Relaxed structures from a DFT study of Ga on Si's site at the intrinsic stacking fault on (111) in Si (Fd-3m)

They can include metastable forms, forms that only their symmetry keeps from distorting, and reference structures, such as a clean host or a free molecule. Many lattices were held, and may come from another functional. Learned potentials proposed many of the starting structures, and made any amorphous part.

A periodic cell with the fault and a point defect at one site (1 Ga and 191 Si atoms, charge -1), relaxed in r2SCAN:
192
Lattice="11.54 -6.6626 0 0 13.3252 0 0 0 25.1684" pbc="T T T"
Si 5.767 -3.33 2.331
Si 9.617 -3.332 2.333
Si 0.001 -0.001 2.335
Si 3.847 -0.001 2.333
Si 7.694 -0.001 2.337
Si 1.924 3.33 2.333
Si 5.774 3.333 2.33
Si 9.617 3.33 2.333
Si 0.001 6.658 2.33
Si 3.847 6.662 2.336
Si 7.694 6.662 2.334
Si 1.924 9.993 2.333
Si 7.69 -4.44 3.114
Si 1.925 -1.111 3.121
Si 5.77 -1.111 3.123
Si 9.618 -1.112 3.122
Si 0.001 2.221 3.121
Si 3.852 2.223 3.114
Si 7.695 2.221 3.123
Si 1.924 5.551 3.122
Si 5.772 5.552 3.123
Si 9.617 5.551 3.121
Si 0.001 8.878 3.113
Si 3.847 8.883 3.123
Si 7.689 -4.439 5.466
Si 1.923 -1.11 5.476
Si 5.769 -1.11 5.479
Si 9.618 -1.112 5.479
Si 0 2.219 5.476
Si 3.852 2.223 5.466
Si 7.695 2.222 5.479
Si 1.924 5.55 5.479
Si 5.772 5.552 5.479
Si 9.618 5.553 5.476
Si 0.001 8.878 5.465
Si 3.846 8.884 5.479
Si 9.607 -5.547 6.252
Si 3.845 -2.22 6.267
Si 7.693 -2.222 6.263
Si 1.934 1.116 6.252
Si 5.771 1.112 6.263
Si 9.619 1.11 6.262
Si 0.001 4.439 6.267
Si 3.849 4.44 6.262
Si 7.697 4.443 6.267
Si 1.923 7.772 6.262
Si 5.771 7.774 6.263
Si 0.001 11.093 6.252
Si 9.625 -5.557 8.598
Si 3.843 -2.219 8.623
Si 7.697 -2.224 8.618
Si 1.915 1.106 8.598
Si 5.765 1.109 8.618
Si 9.618 1.115 8.618
Si 0 4.437 8.623
Si 3.843 4.438 8.618
Si 7.697 4.444 8.623
Si 1.922 7.777 8.618
Si 5.775 7.771 8.618
Si 0 11.114 8.598
Si 5.769 -3.331 9.406
Si 9.616 -3.341 9.41
Si 0.001 0 9.372
Si 3.839 0.005 9.41
Si 7.694 0 9.402
Si 1.924 3.322 9.409
Si 5.772 3.332 9.406
Si 9.626 3.336 9.41
Si 0 6.661 9.406
Si 3.847 6.663 9.401
Si 7.702 6.668 9.41
Si 1.915 9.998 9.41
Si 5.764 -3.327 11.78
Si 9.599 -3.334 11.786
Ga 0 0 11.765
Si 3.854 0.018 11.786
Si 7.694 0 11.775
Si 1.942 3.329 11.786
Si 5.777 3.335 11.78
Si 9.628 3.317 11.786
Si 0 6.655 11.78
Si 3.847 6.663 11.774
Si 7.687 6.68 11.786
Si 1.912 9.979 11.786
Si 9.597 -5.541 12.572
Si 3.837 -2.215 12.559
Si 7.686 -2.21 12.561
Si 1.943 1.121 12.571
Si 5.783 1.112 12.561
Si 9.612 1.099 12.561
Si 0 4.43 12.559
Si 7.704 4.448 12.559
Si 3.854 4.452 12.561
Si 1.928 7.761 12.561
Si 5.757 7.774 12.561
Si 0 11.083 12.571
Si 9.607 -5.547 14.932
Si 3.843 -2.218 14.934
Si 7.693 -2.22 14.934
Si 1.933 1.116 14.932
Si 5.771 1.11 14.935
Si 9.617 1.11 14.934
Si 0 4.437 14.934
Si 3.847 4.443 14.934
Si 7.697 4.444 14.934
Si 1.924 7.772 14.934
Si 5.769 7.773 14.934
Si 0 11.093 14.932
Si 5.768 -3.33 15.722
Si 9.615 -3.332 15.728
Si 0 0 15.707
Si 3.847 0.003 15.728
Si 7.694 0 15.725
Si 1.926 3.33 15.728
Si 5.773 3.333 15.722
Si 9.619 3.33 15.728
Si 0.001 6.66 15.722
Si 3.847 6.663 15.725
Si 7.694 6.665 15.728
Si 1.922 9.993 15.728
Si 5.77 -3.332 18.077
Si 9.617 -3.329 18.08
Si 0 -0.001 18.062
Si 3.85 -0.002 18.08
Si 7.694 -0.001 18.079
Si 1.923 3.334 18.08
Si 5.77 3.33 18.077
Si 9.614 3.329 18.08
Si 0 6.662 18.077
Si 3.847 6.662 18.079
Si 7.691 6.66 18.08
Si 1.926 9.992 18.08
Si 7.694 -4.442 18.863
Si 1.921 -1.11 18.86
Si 5.772 -1.112 18.866
Si 9.617 -1.109 18.866
Si 0 2.218 18.86
Si 3.847 2.22 18.863
Si 7.692 2.22 18.866
Si 1.924 5.553 18.866
Si 5.769 5.551 18.866
Si 9.619 5.553 18.86
Si 0 8.883 18.863
Si 3.848 8.883 18.866
Si 7.694 -4.442 21.219
Si 1.923 -1.111 21.215
Si 5.771 -1.112 21.221
Si 9.617 -1.11 21.22
Si 0 2.219 21.215
Si 3.847 2.22 21.219
Si 7.693 2.219 21.22
Si 1.924 5.553 21.22
Si 5.769 5.551 21.22
Si 9.618 5.552 21.215
Si 0 8.882 21.219
Si 3.848 8.882 21.22
Si 9.618 -5.553 22.005
Si 3.846 -2.221 22.003
Si 7.695 -2.222 22.007
Si 1.924 1.109 22.004
Si 5.77 1.109 22.007
Si 9.617 1.11 22.007
Si 0.001 4.44 22.003
Si 3.847 4.441 22.007
Si 7.695 4.442 22.003
Si 1.924 7.773 22.007
Si 5.771 7.772 22.007
Si 0.001 11.104 22.004
Si 9.617 -5.553 24.36
Si 3.846 -2.221 24.358
Si 7.694 -2.222 24.362
Si 1.924 1.109 24.36
Si 5.771 1.11 24.362
Si 9.617 1.109 24.361
Si 0.001 4.439 24.357
Si 3.847 4.441 24.362
Si 7.695 4.442 24.358
Si 1.924 7.772 24.361
Si 5.771 7.772 24.362
Si 0.001 11.104 24.36
Si 5.769 -3.331 25.145
Si 9.618 -3.332 25.147
Si 0.001 -0.001 25.148
Si 3.847 -0.001 25.147
Si 7.694 -0.001 25.149
Si 1.924 3.33 25.147
Si 5.773 3.332 25.145
Si 9.617 3.331 25.147
Si 0.001 6.659 25.144
Si 3.847 6.662 25.149
Si 7.694 6.662 25.147
Si 1.924 9.993 25.147

A periodic cell with the fault and a point defect at one site (1 Ga and 191 Si atoms, charge -1), relaxed in r2SCAN:
192
Lattice="11.54 -6.6626 0 0 13.3252 0 0 0 25.1684" pbc="T T T"
Si 5.766 -3.329 2.33
Si 9.617 -3.333 2.336
Si 0 0 2.339
Si 3.845 0 2.336
Si 7.694 0 2.337
Si 1.923 3.329 2.336
Si 5.775 3.334 2.33
Si 9.618 3.332 2.336
Si 0 6.657 2.329
Si 3.847 6.663 2.337
Si 7.695 6.663 2.336
Si 1.923 9.995 2.336
Si 7.687 -4.438 3.113
Si 1.923 -1.11 3.129
Si 5.769 -1.109 3.122
Si 9.617 -1.112 3.122
Si 0.001 2.22 3.129
Si 3.854 2.225 3.112
Si 7.696 2.222 3.122
Si 1.924 5.55 3.122
Si 5.772 5.553 3.122
Si 9.618 5.552 3.129
Si 0.001 8.875 3.113
Si 3.846 8.884 3.122
Si 7.69 -4.44 5.463
Si 1.917 -1.107 5.486
Si 5.768 -1.109 5.479
Si 9.617 -1.113 5.479
Si 0 2.214 5.486
Si 3.85 2.223 5.463
Si 7.695 2.222 5.479
Si 1.923 5.55 5.479
Si 5.772 5.553 5.479
Si 9.623 5.556 5.486
Si 0 8.879 5.463
Si 3.845 8.885 5.479
Si 9.601 -5.543 6.265
Si 3.843 -2.219 6.265
Si 7.691 -2.222 6.26
Si 1.939 1.12 6.265
Si 5.771 1.114 6.26
Si 9.619 1.109 6.26
Si 0 4.437 6.265
Si 3.85 4.441 6.26
Si 7.697 4.444 6.265
Si 1.921 7.771 6.26
Si 5.77 7.776 6.26
Si 0 11.086 6.266
Si 9.598 -5.542 8.607
Si 3.836 -2.216 8.621
Si 7.686 -2.213 8.617
Si 1.941 1.121 8.607
Si 5.78 1.113 8.617
Si 9.613 1.1 8.617
Si 0 4.43 8.621
Si 3.854 4.45 8.617
Si 7.703 4.447 8.621
Si 1.926 7.763 8.617
Si 5.759 7.775 8.617
Si 0 11.083 8.607
Si 5.763 -3.328 9.397
Si 9.599 -3.334 9.39
Ga -0.001 0 9.4
Si 3.853 0.017 9.39
Si 7.693 0 9.396
Si 1.941 3.329 9.39
Si 5.776 3.335 9.397
Si 9.628 3.317 9.39
Si 0 6.655 9.397
Si 3.847 6.663 9.396
Si 7.687 6.679 9.39
Si 1.912 9.98 9.39
Si 5.769 -3.331 11.771
Si 9.616 -3.341 11.767
Si 0 0 11.794
Si 3.838 0.005 11.767
Si 7.693 0 11.77
Si 1.924 3.321 11.767
Si 5.771 3.332 11.771
Si 9.625 3.336 11.767
Si 0 6.661 11.771
Si 3.847 6.663 11.77
Si 7.702 6.668 11.767
Si 1.915 9.999 11.767
Si 9.626 -5.558 12.58
Si 3.843 -2.219 12.557
Si 7.697 -2.223 12.56
Si 1.913 1.105 12.58
Si 5.766 1.108 12.56
Si 9.617 1.115 12.56
Si 0 4.437 12.557
Si 3.843 4.439 12.56
Si 7.697 4.444 12.557
Si 1.923 7.777 12.56
Si 5.774 7.771 12.56
Si 0 11.116 12.58
Si 9.61 -5.548 14.945
Si 3.845 -2.22 14.932
Si 7.693 -2.221 14.933
Si 1.931 1.114 14.945
Si 5.77 1.11 14.934
Si 9.617 1.11 14.933
Si 0 4.439 14.932
Si 3.847 4.442 14.933
Si 7.696 4.443 14.932
Si 1.924 7.773 14.934
Si 5.77 7.773 14.933
Si 0 11.096 14.945
Si 5.769 -3.33 15.722
Si 9.616 -3.329 15.73
Si 0 0 15.723
Si 3.849 0 15.73
Si 7.694 0 15.723
Si 1.925 3.333 15.73
Si 5.772 3.332 15.722
Si 9.616 3.329 15.73
Si 0.001 6.66 15.722
Si 3.847 6.663 15.723
Si 7.691 6.662 15.73
Si 1.925 9.992 15.73
Si 5.771 -3.332 18.077
Si 9.617 -3.329 18.082
Si 0 0 18.075
Si 3.85 -0.002 18.082
Si 7.694 -0.001 18.078
Si 1.924 3.334 18.082
Si 5.77 3.331 18.077
Si 9.614 3.33 18.082
Si 0.001 6.662 18.077
Si 3.847 6.662 18.078
Si 7.692 6.66 18.082
Si 1.926 9.992 18.082
Si 7.694 -4.442 18.865
Si 1.923 -1.11 18.864
Si 5.772 -1.112 18.867
Si 9.617 -1.109 18.867
Si 0.001 2.22 18.864
Si 3.847 2.221 18.865
Si 7.692 2.219 18.866
Si 1.924 5.554 18.866
Si 5.769 5.551 18.867
Si 9.618 5.552 18.864
Si 0.001 8.883 18.865
Si 3.849 8.882 18.867
Si 7.694 -4.442 21.221
Si 1.924 -1.11 21.219
Si 5.772 -1.111 21.221
Si 9.617 -1.109 21.221
Si 0.001 2.22 21.219
Si 3.848 2.221 21.22
Si 7.693 2.22 21.221
Si 1.924 5.553 21.221
Si 5.77 5.551 21.221
Si 9.618 5.552 21.219
Si 0.001 8.883 21.22
Si 3.849 8.882 21.221
Si 9.618 -5.552 22.007
Si 3.847 -2.221 22.005
Si 7.695 -2.221 22.008
Si 1.924 1.11 22.007
Si 5.77 1.11 22.008
Si 9.617 1.111 22.008
Si 0.001 4.441 22.005
Si 3.847 4.441 22.008
Si 7.695 4.442 22.005
Si 1.925 7.774 22.008
Si 5.771 7.772 22.008
Si 0.001 11.104 22.007
Si 9.618 -5.553 24.363
Si 3.846 -2.22 24.359
Si 7.694 -2.221 24.363
Si 1.924 1.11 24.363
Si 5.77 1.11 24.363
Si 9.617 1.111 24.363
Si 0.001 4.439 24.358
Si 3.847 4.441 24.363
Si 7.696 4.443 24.358
Si 1.924 7.773 24.363
Si 5.771 7.773 24.363
Si 0.001 11.105 24.363
Si 5.768 -3.33 25.145
Si 9.618 -3.332 25.149
Si 3.847 -0.001 25.149
Si 7.694 0 25.15
Si 1.924 3.331 25.149
Si 5.774 3.333 25.145
Si 9.617 3.332 25.149
Si 0.001 6.659 25.145
Si 3.847 6.662 25.15
Si 7.695 6.662 25.149
Si 1.924 9.995 25.149
Si 0.001 0 25.151

A periodic cell with the fault and a point defect at one site (1 Ga and 191 Si atoms, charge -1), relaxed in r2SCAN:
192
Lattice="11.54 -6.6626 0 0 13.3252 0 0 0 25.1684" pbc="T T T"
Si 5.77 -3.33 2.338
Si 9.612 -3.328 2.325
Si 0.002 0.001 2.336
Si 3.846 0.001 2.336
Si 7.693 0.001 2.338
Si 1.924 3.33 2.336
Si 5.775 3.334 2.325
Si 9.618 3.332 2.338
Si 0.001 6.662 2.338
Si 3.847 6.662 2.338
Si 7.694 6.663 2.338
Si 1.924 9.989 2.325
Si 7.694 -4.44 3.122
Si 11.53 -4.436 3.113
Si 5.769 -1.109 3.125
Si 9.617 -1.111 3.122
Si 3.857 2.227 3.113
Si 7.693 2.222 3.122
Si 1.924 5.551 3.125
Si 5.771 5.551 3.122
Si 9.618 5.553 3.125
Si 0.002 8.884 3.122
Si 3.846 8.884 3.122
Si 1.924 12.203 3.113
Si 7.699 -4.444 5.479
Si 1.924 -1.101 5.462
Si 5.769 -1.109 5.482
Si 9.621 -1.113 5.479
Si 0.008 2.216 5.462
Si 3.839 2.216 5.461
Si 7.688 2.219 5.479
Si 5.766 5.549 5.479
Si 1.924 5.55 5.482
Si 9.619 5.553 5.482
Si 0.001 8.889 5.479
Si 3.846 8.889 5.48
Si 1.924 1.111 6.233
Si 9.625 -5.55 6.267
Si 3.842 -2.215 6.267
Si 7.695 -2.221 6.263
Si 5.763 1.113 6.267
Si 9.617 1.111 6.258
Si 0.002 4.434 6.267
Si 3.845 4.434 6.267
Si 7.693 4.442 6.263
Si 1.924 7.774 6.263
Si 5.771 7.773 6.258
Si 0.006 11.11 6.267
Si 3.863 -2.219 8.625
Si 7.7 -2.225 8.619
Ga 1.923 1.11 8.609
Si 5.776 1.095 8.625
Si 9.616 1.111 8.613
Si 7.686 4.438 8.619
Si 11.523 4.444 8.625
Si 0.01 4.454 8.625
Si 3.836 4.455 8.625
Si 1.923 7.78 8.619
Si 5.77 7.773 8.613
Si 9.61 7.757 8.625
Si 9.626 -3.337 9.397
Si 3.865 -0.011 9.407
Si 7.705 -0.001 9.396
Si 11.535 0.01 9.396
Si 5.761 3.326 9.397
Si 9.61 3.322 9.396
Si 1.924 3.353 9.407
Si 3.852 6.673 9.396
Si 7.682 6.662 9.396
Si 11.521 6.652 9.408
Si 1.923 10.005 9.397
Si 5.777 9.984 9.396
Si 5.77 -3.332 11.77
Si 9.62 -3.333 11.772
Si 3.857 -0.006 11.769
Si 7.694 0 11.77
Si 1.923 3.343 11.769
Si 5.767 3.329 11.772
Si 9.616 3.331 11.77
Si -0.001 6.663 11.77
Si 3.847 6.663 11.77
Si 7.693 6.663 11.77
Si 11.53 6.657 11.769
Si 1.923 9.998 11.772
Si 1.923 1.11 12.547
Si 3.849 -2.22 12.568
Si 7.695 -2.222 12.561
Si 5.77 1.108 12.569
Si 9.616 1.11 12.563
Si 0.002 4.443 12.568
Si 3.845 4.443 12.569
Si 7.691 4.44 12.561
Si 11.538 4.443 12.569
Si 1.923 7.775 12.561
Si 5.77 7.773 12.563
Si 9.616 7.771 12.569
Si 9.614 -5.551 14.938
Si 7.693 -2.221 14.934
Si 11.538 -2.219 14.938
Si 1.923 1.11 14.921
Si 5.772 1.111 14.938
Si 9.617 1.11 14.935
Si 3.849 4.443 14.938
Si 7.693 4.442 14.934
Si 1.923 7.773 14.934
Si 5.77 7.773 14.935
Si -0.001 11.102 14.938
Si 3.847 11.102 14.938
Si 5.771 -3.332 15.726
Si 9.616 -3.331 15.728
Si 0.002 0.001 15.722
Si 3.845 0.001 15.722
Si 7.694 0 15.726
Si 1.924 3.329 15.721
Si 5.771 3.332 15.728
Si 9.616 3.331 15.727
Si 0 6.663 15.726
Si 3.847 6.664 15.727
Si 7.693 6.662 15.727
Si 1.923 9.993 15.728
Si 5.771 -3.332 18.08
Si 9.616 -3.331 18.081
Si 0.001 0.001 18.075
Si 3.846 0.001 18.075
Si 7.694 0 18.08
Si 1.923 3.33 18.075
Si 5.77 3.332 18.081
Si 9.616 3.331 18.08
Si 0 6.664 18.08
Si 3.847 6.664 18.08
Si 7.693 6.662 18.08
Si 1.923 9.994 18.081
Si 7.693 -4.442 18.867
Si 1.924 -1.11 18.864
Si 5.769 -1.11 18.862
Si 9.617 -1.11 18.866
Si 0.001 2.221 18.864
Si 3.846 2.221 18.864
Si 7.694 2.221 18.866
Si 1.924 5.551 18.862
Si 5.77 5.553 18.866
Si 9.618 5.553 18.862
Si 0 8.884 18.866
Si 3.847 8.884 18.866
Si 7.693 -4.441 21.221
Si 1.924 -1.11 21.22
Si 5.769 -1.109 21.217
Si 9.617 -1.11 21.221
Si 0.001 2.221 21.22
Si 3.847 2.221 21.22
Si 7.694 2.221 21.221
Si 1.924 5.551 21.217
Si 5.77 5.553 21.221
Si 9.618 5.553 21.217
Si 0 8.884 21.221
Si 3.847 8.884 21.221
Si 9.617 -5.552 22.006
Si 3.847 -2.22 22.006
Si 7.692 -2.219 22.004
Si 1.924 1.111 22.008
Si 5.77 1.111 22.006
Si 9.617 1.111 22.009
Si 0.001 4.442 22.006
Si 3.847 4.442 22.006
Si 7.696 4.444 22.004
Si 1.924 7.771 22.004
Si 5.771 7.774 22.009
Si 0 11.105 22.006
Si 9.617 -5.552 24.361
Si 3.847 -2.22 24.361
Si 7.691 -2.218 24.358
Si 1.924 1.111 24.364
Si 5.77 1.111 24.361
Si 9.617 1.111 24.364
Si 0 4.442 24.361
Si 3.847 4.442 24.361
Si 7.697 4.444 24.358
Si 1.924 7.77 24.358
Si 5.77 7.774 24.364
Si 0.001 11.105 24.361
Si 5.77 -3.33 25.15
Si 9.613 -3.328 25.141
Si 0 0 25.15
Si 3.848 0 25.15
Si 7.693 0.001 25.15
Si 1.924 3.333 25.15
Si 5.775 3.334 25.141
Si 9.618 3.332 25.15
Si 0.001 6.662 25.15
Si 3.847 6.663 25.15
Si 7.695 6.663 25.15
Si 1.924 9.989 25.141

A periodic cell with the fault and a point defect at one site (1 Ga and 191 Si atoms, charge -1), relaxed in r2SCAN:
192
Lattice="11.54 -6.6626 0 0 13.3252 0 0 0 25.1684" pbc="T T T"
Si 5.769 -3.33 2.339
Si 9.613 -3.329 2.321
Si 0.007 0.004 2.345
Si 3.841 0.004 2.346
Si 7.692 0.001 2.339
Si 1.924 3.324 2.345
Si 5.775 3.334 2.321
Si 9.619 3.333 2.339
Si 0.001 6.66 2.339
Si 3.847 6.661 2.339
Si 7.696 6.664 2.339
Si 1.924 9.989 2.321
Si 7.694 -4.439 3.121
Si 11.524 -4.431 3.124
Si 5.767 -1.108 3.124
Si 9.615 -1.111 3.121
Si 3.864 2.231 3.124
Si 7.694 2.224 3.12
Si 1.925 5.548 3.125
Si 5.774 5.551 3.121
Si 9.622 5.555 3.125
Si 0.003 8.882 3.121
Si 3.845 8.882 3.121
Si 1.924 12.195 3.124
Si 11.523 -4.431 5.468
Si 5.762 -1.105 5.482
Si 9.611 -1.102 5.479
Si 3.865 2.231 5.467
Si 7.704 2.223 5.479
Si 11.537 2.212 5.479
Si 1.924 5.543 5.483
Si 5.777 5.56 5.479
Si 9.625 5.558 5.483
Si 3.851 8.875 5.479
Si 7.683 8.885 5.48
Si 1.924 12.195 5.468
Si 9.612 -5.536 6.247
Si 11.524 -2.223 6.247
Ga 1.925 1.111 6.25
Si 5.777 1.127 6.247
Si 3.864 4.439 6.247
Si 0.012 11.092 6.247
Si 3.837 11.092 6.247
Si 7.688 -2.218 6.255
Si 9.617 1.111 6.255
Si 7.699 4.445 6.254
Si 1.924 7.767 6.254
Si 5.77 7.773 6.255
Si 9.624 -5.555 8.606
Si 3.844 -2.212 8.606
Si 7.693 -2.221 8.611
Si 1.923 1.111 8.626
Si 5.761 1.108 8.606
Si 9.616 1.11 8.611
Si 0.006 4.436 8.606
Si 3.84 4.436 8.606
Si 7.694 4.443 8.611
Si 1.923 7.773 8.611
Si 5.77 7.774 8.611
Si 0.002 11.113 8.606
Si 5.765 -3.328 9.396
Si 9.619 -3.332 9.395
Si 0.01 0.007 9.413
Si 3.836 0.006 9.413
Si 7.689 0.003 9.395
Si 1.924 3.32 9.413
Si 5.768 3.33 9.395
Si 9.622 3.334 9.395
Si 0 6.658 9.395
Si 3.847 6.658 9.395
Si 7.698 6.666 9.396
Si 1.923 9.997 9.395
Si 5.769 -3.33 11.769
Si 9.618 -3.331 11.769
Si 3.854 -0.004 11.779
Si 7.692 0.001 11.769
Si 1.923 3.341 11.779
Si 5.768 3.332 11.77
Si 9.616 3.332 11.769
Si -0.001 6.663 11.769
Si 3.846 6.664 11.769
Si 7.693 6.664 11.77
Si 11.532 6.659 11.779
Si 1.923 9.996 11.769
Si 9.614 -5.551 12.569
Si 7.694 -2.221 12.562
Si 11.538 -2.218 12.569
Si 1.923 1.111 12.56
Si 5.771 1.112 12.569
Si 9.616 1.111 12.562
Si 3.848 4.445 12.569
Si 7.692 4.442 12.562
Si 11.538 4.44 12.569
Si 1.922 7.774 12.562
Si 5.769 7.774 12.562
Si 3.847 11.103 12.569
Si 9.614 -5.55 14.939
Si 7.692 -2.22 14.935
Si 11.537 -2.219 14.939
Si 1.922 1.111 14.931
Si 5.771 1.113 14.939
Si 9.616 1.111 14.934
Si 3.848 4.444 14.939
Si 7.693 4.443 14.935
Si 1.922 7.773 14.935
Si 5.769 7.774 14.934
Si -0.001 11.103 14.939
Si 3.845 11.103 14.939
Si 5.77 -3.331 15.727
Si 9.614 -3.33 15.73
Si 0 0.001 15.725
Si 3.845 0.001 15.724
Si 7.693 0.001 15.727
Si 11.539 0.002 15.727
Si 1.923 3.332 15.725
Si 5.771 3.333 15.73
Si 9.615 3.331 15.727
Si 3.846 6.665 15.727
Si 7.692 6.664 15.727
Si 1.923 9.993 15.73
Si 5.77 -3.331 18.08
Si 9.616 -3.331 18.083
Si 0 0.001 18.078
Si 3.846 0.001 18.078
Si 7.694 0 18.08
Si 1.923 3.331 18.078
Si 5.77 3.332 18.083
Si 9.615 3.331 18.081
Si -0.001 6.664 18.081
Si 3.846 6.664 18.08
Si 7.692 6.663 18.08
Si 1.923 9.994 18.083
Si 7.693 -4.442 18.868
Si 1.923 -1.109 18.866
Si 5.769 -1.109 18.863
Si 9.617 -1.109 18.868
Si 0 2.221 18.867
Si 3.846 2.221 18.866
Si 7.693 2.221 18.868
Si 1.923 5.552 18.864
Si 5.769 5.553 18.868
Si 9.617 5.553 18.864
Si -0.001 8.884 18.868
Si 3.847 8.884 18.868
Si 7.694 -4.442 21.223
Si 1.924 -1.11 21.222
Si 5.769 -1.11 21.217
Si 9.618 -1.11 21.223
Si 0.001 2.22 21.222
Si 3.847 2.22 21.222
Si 7.694 2.22 21.223
Si 1.924 5.55 21.218
Si 5.77 5.552 21.223
Si 9.619 5.553 21.218
Si 0 8.884 21.223
Si 3.848 8.884 21.223
Si 9.618 -5.553 22.009
Si 3.848 -2.22 22.008
Si 7.691 -2.219 22.004
Si 1.924 1.111 22.012
Si 5.77 1.11 22.009
Si 9.617 1.111 22.011
Si 0.002 4.441 22.009
Si 3.846 4.441 22.008
Si 7.697 4.443 22.004
Si 1.924 7.77 22.004
Si 5.77 7.773 22.011
Si 0.001 11.106 22.009
Si 9.619 -5.552 24.364
Si 3.847 -2.22 24.364
Si 7.69 -2.219 24.357
Si 1.924 1.11 24.368
Si 5.77 1.11 24.364
Si 9.618 1.11 24.366
Si 0.002 4.44 24.364
Si 3.847 4.441 24.363
Si 7.699 4.444 24.357
Si 1.924 7.768 24.357
Si 5.771 7.773 24.366
Si 0.002 11.106 24.364
Si 9.611 -3.328 25.139
Si 5.778 3.335 25.139
Si 1.924 9.986 25.139
Si 5.769 -3.33 25.151
Si 0.001 0.001 25.157
Si 3.847 0 25.158
Si 7.693 0 25.151
Si 1.925 3.331 25.157
Si 9.619 3.332 25.151
Si 0.002 6.661 25.151
Si 3.847 6.661 25.151
Si 7.696 6.663 25.151
